Relaxed structures: CuSn with Co on 2 of 10 Cu sites

The cell and atoms relaxed within their starting symmetry. The learned potential PET-MAD chose the sites of any additives.

The crystal (Co2Cu8Sn10), relaxed in r2SCAN:
{"group": "P-1", "cell": {"a": 6.478, "b": 7.068, "c": 8.671, "alpha": 66.09, "beta": 89.37, "gamma": 89.91}, "sites": [["Co", "2i", 0.1989, 0.0989, 0.3006], ["Cu", "1f", 0.5, 0, 0.5], ["Cu", "1g", 0, 0.5, 0.5], ["Cu", "2i", 0.1078, 0.7985, 0.902], ["Cu", "2i", 0.3006, 0.4042, 0.6984], ["Cu", "2i", 0.402, 0.6987, 0.0996], ["Sn", "2i", 0.0539, 0.8252, 0.2036], ["Sn", "2i", 0.1408, 0.7967, 0.5939], ["Sn", "2i", 0.2461, 0.4046, 0.0109], ["Sn", "2i", 0.3431, 0.3753, 0.3961], ["Sn", "2i", 0.4627, 0.0159, 0.7977]]}
